Relaxed surfaces of Tl5I2Cl3 (C2/m)

Miller indices refer to the conventional cell with roughly a = 16.9 Å, b = 4.7 Å, c = 12.1 Å, beta = 126.2°. A slab's termination, or an adsorbate's site, needn't be the most stable one. Unless it was free, the lattice is the bulk crystal's, which may come from another functional.

A (201) slab (18 Cl, 12 I and 30 Tl atoms), relaxed in r2SCAN+rVV10:
60
Lattice="9.3463 0 0 2.3366 17.6346 0 0 0 27.5569" pbc="T T F"
Tl 2.342 17.386 7.22
Cl 2.343 14.615 7.766
Cl 7.005 14.305 7.874
Tl 4.684 12.59 8.294
Tl 9.333 12.586 8.288
Tl 9.365 7.335 9.054
Tl 4.657 7.355 9.055
Tl 4.673 3.015 9.438
I 7.023 9.99 9.353
Cl 6.95 5.222 9.518
I 2.214 0.448 9.582
I 7.127 0.456 9.573
Cl 2.395 5.203 9.558
I 2.322 9.978 9.655
Tl 9.342 3.13 9.8
Tl 7.014 15.62 10.494
Tl 2.32 15.439 10.709
Cl 9.271 13.518 11.171
Cl 4.734 13.559 11.168
Cl 9.318 7.36 11.934
Tl 9.228 10.538 11.908
Tl 4.783 10.571 11.898
Cl 4.709 7.43 11.96
Tl 6.982 5.53 12.54
Tl 2.368 5.589 12.562
I 4.663 2.812 12.759
I 9.359 2.855 13.117
Tl 2.364 0.266 13.238
Tl 6.982 0.27 13.239
Cl 2.337 15.89 13.778
Cl 7.01 15.89 13.778
Tl 4.701 13.874 14.318
Tl 9.319 13.878 14.319
I 2.324 11.29 14.44
I 7.02 11.333 14.798
Tl 4.701 8.615 15.017
Tl 9.314 8.555 14.995
Tl 2.455 3.606 15.649
Cl 6.973 6.714 15.597
Cl 2.365 6.785 15.623
Tl 6.9 3.573 15.659
Cl 2.412 0.627 16.385
Cl 6.948 0.586 16.389
Tl 2.353 16.34 16.848
Tl 7.005 16.159 17.063
Tl 2.34 11.014 17.757
I 9.361 4.167 17.902
Cl 4.733 8.923 18.038
Cl 9.288 8.942 17.999
I 4.556 13.689 17.984
I 9.468 13.696 17.975
Tl 7.009 11.13 18.119
I 4.66 4.154 18.204
Tl 2.318 6.809 18.503
Tl 7.026 6.789 18.501
Tl 2.35 1.559 19.269
Tl 6.999 1.555 19.263
Cl 7.015 17.474 19.683
Cl 2.331 17.164 19.791
Tl 2.331 14.393 20.337

A (20-1) slab (12 Cl, 8 I and 20 Tl atoms), relaxed in r2SCAN+rVV10 with the first 20 atoms held:
40
Lattice="9.3463 0 0 2.3366 9.463 0 0 0 30.7455" pbc="T T F"
Tl 4.673 6.492 11.4
Tl 9.346 6.492 11.4
I 2.337 0.274 13.009
I 7.01 0.274 13.009
Tl 4.673 2.845 13.386
Tl 9.346 2.845 13.386
I 2.337 5.415 13.764
I 7.01 5.415 13.764
Tl 2.337 8.661 15.373
Tl 7.01 8.661 15.373
Cl 4.673 2.097 16.423
Cl 9.346 2.097 16.423
Tl 4.673 5.255 16.571
Tl 9.346 5.255 16.571
Cl 4.673 8.287 17.473
Cl 9.346 8.287 17.473
Tl 2.337 1.857 18.375
Tl 7.01 1.857 18.375
Cl 2.337 5.015 18.522
Cl 7.01 5.015 18.522
Tl 9.41 7.427 7.403
Cl 7.008 0.655 8.292
Cl 2.351 0.837 8.392
Tl 2.352 3.741 8.373
Tl 6.993 3.778 8.428
Cl 7.15 6.785 9.232
Cl 2.228 6.851 9.323
Tl 4.607 0.327 10.192
Tl 9.42 0.382 10.21
Cl 4.685 3.585 10.282
Cl 9.332 3.585 10.251
Tl 2.381 8.019 19.554
Tl 6.963 8.028 19.559
I 9.327 1.745 21.139
I 4.702 1.812 21.157
Tl 2.368 4.43 21.475
Tl 6.982 4.466 21.462
I 4.665 6.832 21.776
I 9.354 6.967 21.839
Tl 7.028 0.511 23.071

A (10-1) slab (9 Cl, 6 I and 15 Tl atoms), relaxed in r2SCAN+rVV10:
30
Lattice="4.6731 0 0 0 13.6119 0 0 0 31.3716" pbc="T T F"
Cl 0 2.494 7.449
Tl 2.337 3.915 8.632
Tl 0 0.045 8.802
I 0 9.79 9.009
Tl 2.337 7.531 9.681
Cl 2.337 1.348 10.274
Tl 2.337 11.489 10.989
I 0 5.21 11.215
Tl 0 1.964 12.328
Cl 2.337 8.762 12.385
Cl 0 12.453 12.78
Tl 2.337 5.907 13.696
Tl 0 9.654 14.203
I 2.337 2.497 14.874
Tl 0 0 15.686
Cl 0 6.806 15.686
I 2.337 11.115 16.498
Tl 0 3.958 17.168
Tl 2.337 7.705 17.675
Cl 0 1.159 18.592
Cl 2.337 4.85 18.986
Tl 0 11.648 19.044
I 0 8.402 20.157
Tl 2.337 2.123 20.382
Cl 2.337 12.264 21.097
Tl 2.337 6.08 21.69
I 0 3.821 22.363
Tl 0 13.567 22.569
Tl 2.337 9.697 22.74
Cl 0 11.118 23.922

A (001) slab (12 Cl, 8 I and 20 Tl atoms), relaxed in r2SCAN+rVV10:
40
Lattice="8.6184 0 0 2.5339 8.9962 0 0 0 33.0458" pbc="T T F"
Cl 7.503 7.635 7.374
Tl 7.247 0.274 8.031
Tl 8.505 4.981 7.988
I 2.481 6.522 9.436
I 1.433 2.102 9.603
Tl 4.584 3.55 9.875
Tl 5.861 8.059 9.864
Cl 5.811 0.815 10.562
Cl 7.073 5.274 10.55
Tl 8.592 0.04 11.913
Tl 9.739 4.515 11.948
Cl 4.032 3.788 12.788
Cl 5.247 8.189 13.076
Tl 5.107 0.999 13.626
Tl 6.444 5.475 13.651
I 9.661 7.078 14.406
I 8.328 2.432 14.483
Tl 2.536 4.164 15.628
Tl 3.852 8.607 15.792
Cl 3.857 1.45 16.53
Cl 5.1 5.737 16.516
Tl 7.639 7.576 17.254
Tl 6.421 3.023 17.417
I 7.914 0.109 18.64
I 9.247 4.755 18.563
Tl 2.513 1.712 19.395
Tl 3.85 6.188 19.42
Cl 6.244 7.994 19.97
Cl 4.925 3.399 20.258
Tl 7.836 2.672 21.098
Tl 8.984 7.147 21.133
Cl 1.884 1.913 22.495
Cl 3.146 6.372 22.484
Tl 4.373 3.637 23.17
Tl 5.63 8.125 23.182
I 7.524 5.085 23.442
I 6.476 0.665 23.61
Tl 10.328 6.913 25.015
Tl 9.071 2.207 25.057
Cl 3.988 8.548 25.671

A (20-1) slab (12 Cl, 8 I and 20 Tl atoms), relaxed in r2SCAN+rVV10 with the first 20 atoms held:
40
Lattice="9.3463 0 0 2.3366 9.463 0 0 0 30.7455" pbc="T T F"
Cl 4.673 5.443 11.664
Cl 9.346 5.443 11.664
Tl 4.673 8.475 12.566
Tl 9.346 8.475 12.566
Cl 2.337 2.17 12.713
Cl 7.01 2.17 12.713
Tl 2.337 5.069 13.764
Tl 7.01 5.069 13.764
I 2.337 8.315 15.373
I 7.01 8.315 15.373
Tl 2.337 1.422 15.75
Tl 7.01 1.422 15.75
I 4.673 3.993 16.127
I 9.346 3.993 16.127
Tl 4.673 7.238 17.736
Tl 9.346 7.238 17.736
Cl 2.337 0.674 18.787
Cl 7.01 0.674 18.787
Tl 2.337 3.832 18.934
Tl 7.01 3.832 18.934
I 9.319 6.86 7.412
Tl 2.334 9.369 7.611
Tl 7.003 9.381 7.617
I 7.015 2.11 8.07
I 2.317 2.421 8.162
Tl 2.241 5.67 9.544
Tl 7.134 5.632 9.584
Cl 6.98 8.591 10.523
Cl 2.36 8.68 10.548
Tl 9.355 2.344 10.754
Tl 4.659 2.392 10.76
Cl 2.25 6.855 19.967
Cl 7.075 6.953 20.009
Cl 9.317 3.517 20.719
Tl 4.766 0.694 20.824
Tl 9.294 0.518 20.867
Cl 4.697 3.898 20.944
Tl 4.668 6.589 21.766
Tl 9.328 6.32 22.036
I 9.273 9.395 23.198

A (001) slab (18 Cl, 12 I and 30 Tl atoms), relaxed in r2SCAN+rVV10 with the first 26 atoms held:
60
Lattice="8.6184 0 0 2.5339 8.9962 0 0 0 42.3686" pbc="T T F"
Tl 2.549 4.137 15.795
Tl 3.816 8.635 15.795
Cl 3.845 1.344 16.523
Cl 5.112 5.843 16.523
Tl 6.408 3.05 17.251
Tl 7.675 7.548 17.251
I 7.839 0.22 18.716
I 9.106 4.718 18.716
Tl 2.489 1.726 19.356
Tl 3.756 6.224 19.356
Cl 4.934 3.465 19.927
Cl 6.201 7.963 19.927
Tl 7.69 2.689 21.184
Tl 8.957 7.187 21.184
Cl 1.828 1.913 22.442
Cl 3.095 6.411 22.442
Tl 4.273 3.652 23.013
Tl 5.54 8.15 23.013
I 6.275 0.66 23.652
I 7.542 5.158 23.652
Tl 8.972 2.328 25.118
Tl 10.239 6.826 25.118
Cl 2.917 4.033 25.846
Cl 4.184 8.532 25.846
Tl 4.213 1.241 26.574
Tl 5.48 5.739 26.574
Cl 7.495 7.616 7.397
Tl 7.236 0.287 8.014
Tl 8.5 4.961 7.998
I 2.526 6.524 9.322
I 1.429 2.063 9.603
Tl 5.883 8.044 9.89
Tl 4.571 3.527 10.016
Cl 5.839 0.796 10.585
Cl 7.08 5.25 10.582
Tl 9.802 4.546 11.906
Tl 2.541 8.972 11.888
Cl 4.018 3.74 12.967
Cl 5.287 8.204 13.129
Tl 5.172 0.96 13.667
Tl 6.456 5.471 13.68
I 8.462 2.456 14.349
I 9.703 6.993 14.424
I 8.211 7.381 27.944
I 6.918 2.922 28.019
Tl 1.59 4.418 28.702
Tl 2.84 8.903 28.689
Cl 4.009 6.17 29.24
Cl 2.744 1.638 29.402
Tl 5.578 0.832 30.462
Tl 6.755 5.402 30.481
Cl 8.301 0.128 31.787
Cl 9.541 4.582 31.784
Tl 2.191 1.851 32.353
Tl 3.413 6.33 32.478
I 5.332 3.315 32.766
I 6.77 7.85 33.046
Tl 6.88 0.417 34.37
Tl 8.144 5.091 34.354
Cl 10.419 6.758 34.972

A (20-1) slab (18 Cl, 12 I and 30 Tl atoms), relaxed in r2SCAN+rVV10 with the first 22 atoms held:
60
Lattice="9.3463 0 0 2.3366 9.463 0 0 0 38.9183" pbc="T T F"
Tl 2.337 8.661 15.373
Tl 7.01 8.661 15.373
Cl 4.673 2.097 16.423
Cl 9.346 2.097 16.423
Tl 4.673 5.255 16.571
Tl 9.346 5.255 16.571
Cl 4.673 8.287 17.473
Cl 9.346 8.287 17.473
Tl 2.337 1.857 18.375
Tl 7.01 1.857 18.375
Cl 2.337 5.015 18.522
Cl 7.01 5.015 18.522
Tl 2.337 7.914 19.573
Tl 7.01 7.914 19.573
I 4.673 1.696 21.182
I 9.346 1.696 21.182
Tl 2.337 4.267 21.559
Tl 7.01 4.267 21.559
I 4.673 6.838 21.936
I 9.346 6.838 21.936
Tl 2.337 0.62 23.546
Tl 7.01 0.62 23.546
Tl 9.413 7.506 7.389
Cl 7.008 0.726 8.332
Tl 2.321 3.761 8.404
Tl 7.028 3.837 8.423
Cl 2.35 0.848 8.485
Cl 7.203 6.854 9.232
Cl 2.163 6.886 9.343
Cl 4.702 3.633 10.249
Tl 4.633 0.383 10.254
Tl 9.393 0.422 10.273
Cl 9.319 3.637 10.29
Tl 4.684 6.563 11.232
Tl 9.329 6.559 11.518
I 2.323 0.263 13.069
I 7.028 0.342 13.103
Tl 4.657 2.839 13.379
Tl 9.362 2.882 13.401
I 2.408 5.449 13.717
I 6.939 5.399 13.752
Cl 2.398 3.519 24.599
Cl 6.954 3.508 24.598
Tl 7.006 6.623 24.812
Tl 2.341 6.663 24.809
Cl 4.68 0.195 25.549
Cl 9.337 0.215 25.607
Tl 9.356 3.262 26.515
Tl 4.67 3.226 26.58
Cl 4.661 6.385 26.844
Cl 9.359 6.447 26.852
Tl 6.945 0.01 27.718
Tl 4.733 9.443 27.699
I 2.29 3.213 29.286
I 7.066 3.298 29.309
Tl 4.702 5.865 29.771
Tl 9.322 5.927 29.762
I 6.992 8.313 29.949
I 2.351 8.459 29.97
Tl 9.362 1.981 31.24
